Relaxed structures from a DFT study of these cases:
- C on Si's site in CoSi (P213)
- interstitial C in CoSi (P213)
- off-center C on Co's site in CoSi (P213)

They can include metastable forms and reference structures, such as a clean host or a free molecule. Learned potentials proposed many of the starting structures, and made any amorphous part.

A periodic cell (CCo108Si107), relaxed in r2SCAN:
216
Lattice="13.1487 0 0 0 13.1487 0 0 0 13.1487" pbc="T T T"
Co 0.641 0.644 0.64
Co 5.03 0.629 0.632
Co 9.407 0.643 0.644
Co 5.012 5.026 0.633
Co 9.391 5.013 0.648
Co 0.634 9.409 0.637
Co 5.025 9.407 0.635
Co 9.406 9.4 0.641
Si 1.511 2.88 0.677
Si 5.89 2.884 0.676
Si 10.266 2.877 0.694
Co 0.654 5.016 0.652
Si 1.507 7.267 0.684
Si 5.889 7.261 0.69
Si 10.269 7.253 0.691
Si 1.503 11.642 0.685
Si 5.895 11.636 0.681
Si 10.275 11.644 0.688
Si 2.877 0.653 1.473
Si 7.267 0.681 1.507
Si 11.649 0.694 1.514
Co 3.737 2.788 1.505
Si 7.214 5.049 1.531
Si 2.893 5.113 1.5
Si 11.649 5.066 1.512
Co 3.747 7.238 1.545
Si 7.264 9.448 1.506
Si 11.643 9.45 1.508
Si 2.876 9.459 1.502
Co 8.1 2.846 1.569
Co 12.541 2.84 1.579
Co 8.122 7.2 1.56
Co 12.517 7.204 1.556
Co 3.747 11.595 1.551
Co 8.134 11.594 1.553
Co 12.513 11.6 1.557
Co 10.318 3.74 2.828
Co 1.546 8.147 2.818
Co 5.937 8.129 2.831
Co 10.321 8.121 2.831
Co 1.571 12.529 2.838
Co 5.947 12.494 2.827
Co 10.323 12.515 2.831
Si 0.718 1.522 2.885
Si 5.086 1.461 2.866
Si 9.447 1.511 2.878
Co 1.792 3.724 2.862
Co 5.72 3.707 2.875
Si 0.722 5.873 2.873
Si 5.025 5.904 2.905
Si 9.447 5.881 2.878
Si 0.684 10.279 2.88
Si 5.072 10.269 2.876
Si 9.454 10.268 2.878
C 3.717 3.325 3.286
Co 7.198 1.559 3.743
Co 11.607 1.56 3.745
Co 2.91 1.658 3.728
Si 8.033 3.706 3.694
Si 12.48 3.697 3.701
Co 7.189 5.918 3.731
Co 11.604 5.927 3.742
Si 3.695 8.1 3.697
Si 8.077 8.071 3.7
Si 12.466 8.077 3.696
Co 2.829 10.325 3.745
Co 7.218 10.315 3.745
Co 11.596 10.322 3.745
Si 3.705 12.461 3.697
Si 8.085 12.46 3.699
Si 12.47 12.469 3.7
Co 2.823 6.009 3.764
Co 5.011 0.632 5.017
Co 9.404 0.642 5.017
Co 0.656 0.652 5.015
Co 0.659 5.002 5
Co 4.997 5.015 5.021
Co 9.396 5.016 5.013
Co 0.635 9.41 5.022
Co 5.024 9.408 5.022
Co 9.405 9.4 5.02
Si 1.531 2.875 5.102
Si 5.85 2.878 5.068
Si 10.266 2.879 5.063
Si 5.88 7.249 5.069
Si 1.504 7.271 5.071
Si 10.272 7.252 5.065
Si 1.509 11.648 5.071
Si 5.892 11.638 5.071
Si 10.273 11.644 5.068
Si 2.881 0.701 5.892
Si 7.256 0.689 5.887
Si 11.647 0.688 5.887
Co 8.119 2.83 5.929
Co 12.517 2.83 5.933
Si 2.894 5.04 5.851
Si 7.24 5.065 5.88
Si 11.648 5.065 5.885
Co 3.744 7.218 5.94
Co 8.123 7.205 5.931
Co 12.514 7.207 5.933
Si 7.261 9.447 5.888
Si 2.877 9.456 5.89
Si 11.642 9.451 5.888
Co 3.744 11.6 5.937
Co 8.129 11.595 5.935
Co 12.511 11.6 5.934
Co 3.757 2.814 5.994
Co 5.935 3.745 7.214
Co 10.318 3.745 7.208
Co 1.551 3.751 7.223
Si 5.062 5.882 7.249
Co 1.55 8.132 7.213
Co 5.935 8.126 7.209
Co 10.319 8.125 7.209
Co 1.552 12.516 7.211
Co 5.938 12.511 7.212
Co 10.32 12.513 7.21
Si 0.686 1.51 7.265
Si 5.069 1.501 7.272
Si 9.45 1.509 7.256
Si 0.692 5.889 7.253
Si 9.448 5.885 7.255
Si 0.684 10.275 7.26
Si 5.069 10.272 7.259
Si 9.452 10.27 7.258
Co 2.821 1.546 8.144
Co 7.215 1.553 8.127
Co 11.595 1.556 8.126
Si 3.693 3.701 8.088
Si 8.079 3.698 8.076
Si 12.461 3.7 8.08
Co 2.826 5.936 8.122
Co 7.209 5.935 8.124
Co 11.594 5.936 8.124
Si 3.695 8.08 8.079
Si 8.08 8.077 8.077
Si 12.462 8.079 8.079
Co 2.828 10.322 8.127
Co 7.215 10.318 8.126
Co 11.595 10.32 8.126
Si 3.697 12.464 8.082
Si 8.082 12.463 8.079
Si 12.462 12.465 8.08
Co 0.633 0.637 9.407
Co 5.025 0.635 9.408
Co 9.406 0.639 9.403
Si 5.89 2.878 9.449
Co 0.635 5.024 9.405
Co 5.021 5.025 9.403
Co 9.402 5.02 9.403
Si 1.504 7.26 9.448
Si 5.889 7.26 9.447
Co 0.636 9.406 9.404
Co 5.021 9.404 9.401
Co 9.405 9.402 9.403
Si 5.892 11.64 9.45
Si 1.502 2.879 9.454
Si 10.271 2.878 9.451
Si 10.27 7.257 9.451
Si 1.504 11.644 9.451
Si 10.272 11.643 9.451
Si 2.878 0.682 10.273
Si 7.263 0.686 10.272
Si 11.641 0.688 10.273
Co 3.745 2.832 10.316
Co 8.128 2.83 10.32
Co 12.507 2.831 10.323
Si 2.874 5.073 10.265
Si 7.259 5.07 10.27
Si 11.639 5.069 10.272
Co 3.743 7.216 10.315
Co 8.128 7.21 10.32
Co 12.507 7.212 10.319
Si 7.262 9.449 10.27
Si 2.875 9.451 10.269
Si 11.641 9.45 10.272
Co 3.746 11.593 10.316
Co 8.131 11.594 10.319
Co 12.508 11.596 10.321
Si 0.683 1.508 11.642
Si 5.072 1.506 11.638
Si 9.453 1.508 11.645
Co 1.549 3.75 11.595
Co 5.936 3.746 11.591
Co 10.318 3.745 11.601
Si 0.681 5.89 11.645
Si 5.07 5.894 11.636
Si 9.447 5.887 11.649
Co 1.551 8.128 11.593
Co 5.939 8.128 11.594
Co 10.319 8.124 11.598
Si 0.684 10.272 11.641
Si 5.072 10.27 11.639
Si 9.453 10.269 11.644
Co 1.552 12.511 11.596
Co 5.941 12.508 11.594
Co 10.321 12.513 11.598
Si 3.697 3.709 12.44
Co 2.832 1.551 12.498
Co 7.215 1.555 12.515
Co 11.597 1.561 12.52
Si 8.076 3.7 12.465
Si 12.463 3.702 12.47
Co 2.829 5.944 12.503
Co 7.207 5.933 12.518
Co 11.594 5.932 12.517
Si 3.699 8.088 12.456
Si 8.081 8.075 12.467
Si 12.461 8.078 12.465
Co 2.829 10.321 12.506
Co 7.218 10.316 12.509
Co 11.595 10.32 12.512
Si 3.702 12.459 12.455
Si 8.085 12.463 12.464
Si 12.463 12.466 12.466
